Relaxed structures: amorphous B51Al29Si20 oxide

A learned potential made each cell by melting and quenching, and DFT then relaxed it at 0 K.

A cell of the glass, with its volume free (Al11B19O61Si8), relaxed in r2SCAN+rVV10:
99
Lattice="10.9941 0 0 0 10.9941 0 0 0 10.9941" pbc="T T T"
B 6.056 8.632 0.043
O 3.337 6.094 0.131
B 4.727 6.53 0.248
O 9.293 4.592 0.391
O 10.782 6.929 0.488
O 5.631 5.622 0.609
O 1.808 4.45 0.909
O 0.795 0.232 0.989
Al 8.421 3.213 0.998
Si 9.69 5.939 1.145
B 2.838 5.296 1.196
O 6.655 8.963 1.199
O 8.25 6.729 1.353
Al 0.661 1.892 1.495
O 9.864 2.251 1.592
Al 6.827 5.652 1.832
O 7.263 3.953 2.249
O 8.124 0.906 2.436
O 3.448 5.454 2.367
Al 7.582 8.131 2.38
B 9.392 1.276 2.496
O 1.998 2.287 2.461
O 10.235 5.524 2.629
O 4.205 3.143 2.799
B 3.194 2.092 3.018
O 6.536 6.886 3.066
Al 5.979 3.253 3.308
O 10.373 0.931 3.391
B 3.86 4.526 3.372
O 8.259 9.375 3.486
O 9.458 7.442 3.705
O 3.579 1.074 3.793
B 10.133 6.223 3.793
O 5.264 4.853 3.867
Al 7.512 0.227 3.962
O 6.3 1.737 4.089
B 9.356 8.769 4.118
O 2.912 4.426 4.422
O 6.026 10.321 4.539
Al 5.829 6.45 4.637
B 10.034 0.747 4.753
Al 4.934 0.838 4.855
O 10.628 5.655 4.908
O 10.196 9.409 4.905
O 5.144 8.032 5.036
B 5.152 9.34 5.047
O 8.756 0.656 5.13
O 0.166 0.861 5.555
O 7.239 6.193 5.591
O 4.115 10.146 5.614
Si 2.948 4.786 5.967
O 1.723 9.231 6.217
O 4.418 5.463 6.326
O 4.748 1.638 6.413
Si 0.13 5.997 6.42
Al 0.008 9.101 6.405
O 7.135 4.021 6.529
O 1.73 5.714 6.459
O 2.293 0.828 6.592
B 0.838 1.286 6.607
B 7.513 5.352 6.585
Si 2.864 10.181 6.652
O 10.711 7.475 6.795
O 2.853 3.449 6.884
Si 3.434 2.011 7.212
O 10.325 5.101 7.518
O 0.57 2.093 7.611
B 6.512 3.565 7.666
B 4.685 5.337 7.728
O 8.066 5.808 7.77
O 10.591 10.134 7.752
O 5.473 4.32 8.192
B 9.351 5.849 8.185
O 3.449 10.103 8.156
O 6.911 2.451 8.297
O 4.011 6.14 8.548
O 3.416 1.657 8.79
B 10.848 10.06 9.046
Al 0.034 1.956 9.234
O 9.364 2.123 9.349
O 9.652 6.64 9.251
O 1.345 7.221 9.339
Si 3.729 0.157 9.381
O 7.575 0.218 9.427
Al 2.56 6.035 9.436
Si 7.795 1.84 9.501
O 1.821 4.449 9.504
O 0.539 0.208 9.623
B 6.464 10.504 9.701
O 6.496 9.152 9.845
O 5.239 0.141 9.884
Si 10.875 7.444 9.929
O 10.623 9.056 9.928
O 2.701 10.831 10.595
O 0.843 2.657 10.732
B 1.511 3.892 10.665
B 1.37 0.027 10.819
O 7.346 2.435 10.921
O 4.922 7.827 10.973

A cell of the glass, with its volume free (Al11B19O59Si7), relaxed in r2SCAN+rVV10:
96
Lattice="10.5692 0 0 0 10.5692 0 0 0 10.5692" pbc="T T T"
O 6.129 7.263 0.123
O 1.304 4.394 0.232
O 0.423 8.738 0.281
B 1.873 1.391 0.734
O 7.338 4.294 0.781
O 4.219 9.711 1.047
O 0.635 1.931 1.095
Si 0.584 3.499 1.429
O 2.958 1.642 1.53
B 0.138 8.441 1.566
Si 5.757 7.349 1.677
B 3.654 8.81 1.861
O 9.724 3.884 1.977
O 4.15 7.538 1.969
O 0.502 7.247 2.122
Al 8.239 4.775 2.157
O 6.054 5.934 2.423
O 6.551 8.513 2.442
O 10.047 9.364 2.361
O 8.926 6.328 2.467
O 1.635 3.696 2.742
O 2.572 9.135 2.681
Al 3.188 2.75 2.817
O 4.611 3.706 2.773
B 10.221 6.428 2.856
Si 5.541 4.798 3.434
O 7.15 4.234 3.713
B 10.005 9.086 3.696
Al 7.098 9.339 3.803
O 7.122 0.479 3.908
O 0.188 5.832 3.967
Si 2.143 8.925 4.212
O 4.832 0.272 4.284
Al 1.093 4.441 4.263
O 8.788 8.846 4.302
B 6.015 1.062 4.389
O 3.108 1.922 4.472
O 0.542 8.948 4.464
B 3.555 0.599 4.6
O 4.96 5.367 4.851
O 2.719 7.552 4.917
O 5.971 2.247 5.013
O 2.686 4.474 4.997
O 2.675 10.224 5.027
O 9.206 3.67 5.097
O 8.068 6.148 5.088
Si 7.911 4.601 5.174
O 6.678 8.535 5.43
O 0.794 3.12 5.507
Al 8.309 7.723 5.629
B 3.872 4.917 5.661
B 10.038 2.902 5.905
Al 2.572 2.839 6.015
B 2.642 7.163 6.203
Al 5.753 2.981 6.522
O 4.184 3.792 6.538
B 5.887 8.2 6.52
O 7.083 4.225 6.597
O 3.311 6.027 6.682
O 4.638 8.825 6.655
O 9.609 2.129 6.885
O 9.269 7.803 7.023
O 1.851 7.766 7.143
O 2.581 1.779 7.341
O 6.352 7.348 7.434
O 8.783 5.56 7.682
O 5.899 1.86 7.789
B 1.715 8.923 7.827
B 7.701 4.758 7.942
B 9.307 6.809 7.939
B 4.204 9.091 7.907
O 2.904 9.675 8.048
B 3.123 5.65 8.217
O 0.594 9.366 8.384
O 2.035 4.902 8.49
Al 9.475 2.404 8.596
Al 2.811 0.85 8.718
O 8.046 3.546 8.78
O 0.256 3.416 8.933
O 6.6 5.235 8.872
B 5.411 1.866 9.03
O 4.059 6.175 8.96
Al 5.668 6.912 9.049
O 4.905 8.81 9.019
O 9.925 7.074 9.137
O 4.488 0.872 9.385
B 1.177 4.238 9.427
O 8.878 1.125 9.541
Si 10.155 8.665 9.481
O 8.71 9.337 9.592
B 8.146 0.026 9.807
O 5.663 2.866 9.938
Si 6.872 3.933 9.917
O 1.892 0.751 10.121
O 6.854 0.063 10.244
Al 5.249 10.048 10.304

A cell of the glass, with its volume free (Al11B19O61Si8), relaxed in r2SCAN+rVV10:
99
Lattice="10.5614 0 0 0 10.5614 0 0 0 10.5614" pbc="T T T"
O 2.279 8.391 0.037
Si 3.851 1.452 0.335
Al 0.792 7.507 0.253
O 6.531 10.008 0.332
B 2.482 9.67 0.374
O 4.85 7.799 0.56
O 2.338 1.883 0.748
O 10.054 3.682 0.669
O 9.875 8.416 0.875
O 1.512 10.303 1.11
O 2.685 4.511 1.203
B 1.397 1.108 1.334
O 4.744 1.515 1.66
O 6.762 6.74 1.952
O 0.39 1.606 2.085
Si 10.212 3.081 2.141
B 3.669 4.749 2.108
Si 5.232 7.198 2.077
B 7.612 5.694 2.172
B 10.335 8.344 2.174
O 7.059 4.442 2.263
O 4.185 6.002 2.284
O 8.92 5.981 2.29
O 0.675 7.27 2.269
O 8.733 2.763 2.727
B 7.467 3.224 2.752
O 4.113 3.747 2.924
Si 4.882 2.342 3.047
Al 10.459 5.797 2.987
O 0.426 4.157 3.107
O 5.038 8.376 3.092
O 10.015 9.249 3.095
O 6.473 2.468 3.352
B 0.235 10.044 3.903
O 1.598 9.944 3.951
O 4.193 1.56 4.296
O 10.12 0.34 4.689
O 10.208 6.158 4.774
Al 5.222 8.333 4.799
O 7.901 6.076 5.03
B 8.985 6.849 5.132
O 6.744 9.003 5.308
O 3.883 9.281 5.349
Si 2.298 9.404 5.332
O 8.415 2.234 5.354
O 5.39 6.71 5.412
O 1.567 7.955 5.5
B 4.528 1.269 5.583
O 9.01 8.15 5.583
B 7.977 9.079 5.721
Si 9.271 0.993 5.845
O 5.882 1.234 5.943
O 6.269 4.237 5.923
Al 0.554 5.18 5.99
Si 6.569 5.805 5.983
Al 6.938 2.694 6.099
O 2.276 5.714 6.114
O 8.257 10.307 6.453
O 3.669 1.182 6.609
B 1.803 7.17 6.593
O 1.771 10.336 6.566
O 0.2 3.706 6.702
B 3.318 5.088 6.886
B 2.427 0.833 7.117
O 10.119 1.437 7.124
O 3.355 3.794 7.096
O 0.467 6.592 7.193
Al 6.694 0.414 7.368
B 10.28 2.724 7.511
O 4.185 5.95 7.527
O 7.195 6.183 7.461
O 2.591 7.704 7.614
O 7.296 2.067 7.782
B 3.769 7.167 7.943
O 1.985 1.557 8.165
O 5.749 9.986 8.321
B 10.347 6.769 8.356
Al 3.004 2.916 8.57
O 9.57 5.661 8.726
O 9.798 3.067 8.778
Si 7.841 5.836 8.904
O 4.489 7.791 8.973
O 10.383 7.869 9.145
Al 8.009 2.748 9.276
O 1.957 4.071 9.473
O 7.461 4.407 9.481
O 4.277 2.302 9.627
O 8.495 10.145 9.582
Al 0.157 4.312 9.787
O 7.75 7.19 9.767
Al 5.29 9.354 9.86
Al 8.839 8.524 9.992
O 3.446 5.98 10.08
B 4.127 7.107 10.16
B 7.527 0.237 10.357
O 7.597 1.593 10.483
B 2.376 5.107 10.519
O 1.027 5.823 10.494
O 3.698 10.318 10.53

A cell of the glass, with its volume free (Al11B19O59Si7), relaxed in r2SCAN+rVV10:
96
Lattice="10.8415 0 0 0 10.8415 0 0 0 10.8415" pbc="T T T"
B 9.218 6.75 0.21
O 6.78 9.802 0.417
Al 0.484 4.559 0.566
B 5.435 5.455 0.764
O 6.804 5.54 0.77
Si 2.881 9.021 0.932
O 1.62 10.038 1.028
Si 1.478 0.817 1.088
O 10.789 1.313 1.246
O 2.001 4.904 1.245
O 4.247 9.792 1.292
O 5.744 1.066 1.489
O 4.353 2.985 1.595
O 8.947 6.861 1.632
Si 5.748 10.29 1.563
O 10.394 3.639 1.672
B 10.158 2.343 1.979
Al 3.43 4.424 2.04
O 4.774 5.549 1.954
O 2.65 7.873 2.041
B 4.969 1.956 2.133
O 0.353 7.328 2.138
Al 7.333 6.056 2.34
O 2.226 1.363 2.411
B 9.934 7.218 2.547
B 1.656 7.21 2.647
O 9.272 2.044 2.959
O 6.232 9.799 3.025
O 6.691 7.449 3.088
O 8.138 4.896 3.439
O 4.708 1.624 3.545
B 6.775 8.684 3.596
Al 2.973 1.967 3.816
O 3.027 3.78 3.778
O 1.956 6.495 3.755
O 9.467 7.331 3.829
Al 8.291 3.109 3.878
O 6.807 2.392 4.207
B 5.751 1.694 4.585
B 1.371 5.716 4.729
O 0.084 5.443 4.842
Al 9.229 5.436 4.767
O 7.527 8.919 4.758
B 3.309 4.471 4.991
Si 8.816 8.079 5.167
O 2.773 1.367 5.468
O 9.021 3.762 5.454
O 4.56 4.403 5.483
O 2.3 5.141 5.589
O 0.138 2.443 5.658
O 5.489 1.124 5.759
O 9.939 8.951 5.836
O 8.522 6.626 5.919
O 3.769 9.589 6.09
B 10.074 3.244 6.227
O 1.693 8.419 6.225
Al 4.084 0.401 6.447
Al 1.298 1.42 6.403
B 5.026 4.968 6.672
O 6.195 5.598 6.665
B 2.957 8.748 6.749
Si 0.383 9.216 6.789
O 0.656 10.766 6.839
Al 7.554 6.281 7.419
O 10.118 3.524 7.586
O 4.276 4.795 7.809
O 10.443 6.289 8.033
O 3.314 8.289 8.002
O 3.742 0.701 8.149
O 1.642 2.094 8.051
O 7.565 7.803 8.171
O 0.088 8.595 8.255
B 0.43 7.258 8.449
O 8.133 5.063 8.62
Al 0.121 2.485 8.828
Al 9.972 4.903 8.936
Si 2.905 1.683 9.092
O 6.254 3.587 9.08
O 1.608 6.992 9.101
B 2.657 7.887 9.131
B 7.543 3.921 9.186
Si 4.74 4.183 9.231
B 8.122 8.388 9.229
O 9.862 1.275 9.34
O 8.131 9.753 9.338
O 3.739 2.974 9.54
B 8.699 1.725 9.832
O 8.502 3.137 9.774
O 0.4 3.892 9.777
O 8.686 7.675 10.281
O 3.081 8.393 10.316
B 7.563 10.46 10.34
O 7.722 0.978 10.399
O 4.735 5.266 10.417
O 2.099 1.265 10.453
O 10.036 5.739 10.683

A cell of the glass, with its volume free (Al11B21O64Si8), relaxed in r2SCAN+rVV10:
104
Lattice="10.9343 0 0 0 10.9343 0 0 0 10.9343" pbc="T T T"
O 4.813 4.722 0.342
Si 6.315 7.3 0.259
O 4.304 9.934 0.535
B 9.996 4.379 0.571
O 3.71 2.024 0.675
O 7.018 10.386 0.719
Al 7.025 1.283 0.765
O 8.592 1.903 0.826
O 10.587 3.155 0.908
B 4.215 5.746 1.028
O 4.826 7.061 1.037
Al 3.084 0.28 1.061
B 9.904 1.998 1.136
Al 3.236 8.544 1.129
B 10.258 10.572 1.133
O 7.457 7.885 1.196
O 9.812 5.285 1.541
O 10.588 0.895 1.629
O 3.051 5.538 1.651
O 5.855 1.822 1.837
Si 7.801 9.377 1.752
O 9.346 9.772 1.778
B 4.543 2.19 2
O 2.337 9.863 2.018
B 2.28 6.265 2.539
O 3.7 1.049 2.694
O 4.309 3.379 2.7
O 2.684 7.595 2.715
Al 10.618 4.981 3.038
O 1.205 5.759 3.143
O 7.14 9.384 3.232
Al 2.037 9.094 3.565
O 10.432 3.318 3.728
B 2.849 1.233 3.762
B 4.534 3.437 4.026
O 8.211 7.437 4.024
B 7.064 8.222 3.971
O 2.138 2.307 4.085
O 0.463 9.182 4.234
O 9.482 5.479 4.439
O 2.634 0.046 4.493
O 5.92 7.813 4.531
O 4.021 4.591 4.628
Al 0.541 2.276 4.741
O 5.189 2.522 4.784
B 8.478 6.368 4.8
O 3.326 8.928 4.982
Al 9.393 3.8 5.118
O 0.027 0.726 5.243
B 3.495 10.282 5.276
Si 10.864 10.074 5.465
O 7.97 3.078 5.566
Al 4.582 7.842 5.574
B 4.589 5.206 5.665
O 9.299 9.744 5.84
Al 6.344 2.894 6.022
O 7.836 6.073 5.962
O 10.856 3.36 6.123
O 4.398 10.807 6.114
O 5.862 4.733 6.154
O 4.085 6.333 6.168
B 6.759 5.73 6.714
O 0.864 9.619 6.759
O 6.93 10.437 6.793
O 5.157 8.546 7.106
Si 8.428 9.945 7.179
Si 5.399 10.187 7.241
O 6.067 2.227 7.599
B 0.801 8.543 7.603
Si 10.662 3.504 7.754
O 10.555 7.872 7.809
O 9.806 4.888 7.889
O 6.487 6.248 7.887
O 8.27 8.531 7.992
O 9.11 0.012 8.23
O 9.742 2.261 8.2
O 1.93 8.098 8.219
B 9.315 7.708 8.335
B 10.04 0.965 8.507
O 1.165 3.568 8.451
Al 5.392 7.426 8.485
O 4.984 10.47 8.726
O 0.309 0.686 9.065
Si 5.699 2.358 9.137
B 9.533 5.423 9.143
O 3.975 6.725 9.115
O 9.094 6.704 9.24
O 4.099 2.565 9.317
B 1.741 4.326 9.442
O 1.592 5.684 9.405
Si 2.436 7.086 9.41
O 6.407 3.685 9.822
O 6.026 8.35 9.956
O 6.247 1.131 10.103
B 0.773 0.091 10.214
O 9.724 4.565 10.178
Al 5.639 10.227 10.332
B 3.382 2.766 10.468
O 2.376 3.677 10.463
O 1.991 0.365 10.646
B 5.991 4.735 10.557
O 6.763 5.865 10.634
O 2.305 7.821 10.824
O 10.801 10.179 10.891

A cell of the glass, with its volume free (Al11B19O61Si8), relaxed in r2SCAN+rVV10:
99
Lattice="10.8772 0 0 0 10.8772 0 0 0 10.8772" pbc="T T T"
B 5.512 0.6 0.041
O 5.923 1.888 0.212
Al 8.908 9.129 0.21
B 1.399 7.167 0.418
O 4.327 8.728 0.444
O 10.453 10.035 0.457
O 9.806 3.053 0.56
O 7.429 6.456 0.562
O 4.993 5.562 0.906
O 2.379 6.336 0.886
O 0.108 6.901 0.873
B 5.34 9.277 1.109
O 5.583 10.64 1.104
O 6.957 3.92 1.45
Si 6.507 5.479 1.482
Si 6.161 2.503 1.695
Si 3.638 5.87 1.719
O 6.198 8.516 1.839
O 8.552 8.744 1.828
O 1.256 0.903 1.885
O 9.643 5.3 2.026
B 10.651 6.147 1.965
Al 9.644 3.571 2.209
Al 0.341 10.303 2.175
O 4.66 2.648 2.346
B 7.378 8.815 2.492
O 7.125 1.629 2.634
B 1.24 2.035 2.574
O 3.217 4.542 2.569
O 1.298 8.932 2.585
B 3.51 3.222 2.744
O 3.914 7.088 2.73
O 0.238 2.884 2.853
O 6.551 5.947 3.035
O 0.539 6.301 3.18
O 2.463 2.446 3.339
O 10.322 10.604 3.645
Al 1.386 7.808 3.806
O 7.377 9.147 3.82
O 8.68 3.428 3.871
Al 7.712 1.942 4.208
B 5.862 5.537 4.175
Si 4.365 7.639 4.167
O 5.009 9.088 4.242
O 5.709 4.261 4.526
Si 0.128 5.664 4.742
B 6.309 9.38 4.656
O 2.863 7.682 4.826
O 9.438 5.449 4.922
O 5.279 6.549 4.929
Al 1.599 2.793 5.034
B 8.635 4.333 4.989
Si 10.271 0.34 5.123
O 1.028 4.439 5.097
O 8.691 0.885 5.274
O 0.45 1.53 5.322
O 0.61 7.105 5.401
O 6.476 1.839 5.493
O 6.508 9.898 5.866
Al 6.151 3.493 6.04
O 7.835 4.101 6.033
O 2.958 2.692 6.052
O 10.347 10.133 6.344
Al 7.236 0.477 6.358
Al 2.098 7.317 6.412
O 2.202 8.903 7.019
Si 3.697 2.571 7.449
O 5.1 3.37 7.397
O 2.585 5.997 7.354
O 3.902 0.937 7.718
B 10.373 9.794 7.681
O 10.144 8.403 7.947
B 2.057 9.687 8.044
O 7.397 0.439 8.06
O 10.115 6.122 8.36
O 0.843 10.176 8.425
B 3.272 6.122 8.535
O 2.737 2.95 8.721
B 9.771 7.394 8.708
O 9.562 10.608 8.682
B 4.067 0.155 8.785
O 3.962 7.252 8.846
O 10.19 3.797 8.906
B 9.598 4.996 8.972
O 3.132 9.945 8.956
B 8.147 10.688 8.959
B 2.416 4.002 9.521
O 3.164 5.138 9.484
O 5.01 0.209 9.716
O 8.484 5.195 9.767
Al 0.029 0.015 9.864
O 0.472 1.606 9.866
O 8.966 7.554 9.943
Al 3.379 8.384 9.982
O 7.813 10.12 10.142
Si 10.865 3.067 10.233
O 1.377 3.936 10.441
B 8.271 6.356 10.41
O 1.67 8.093 10.357
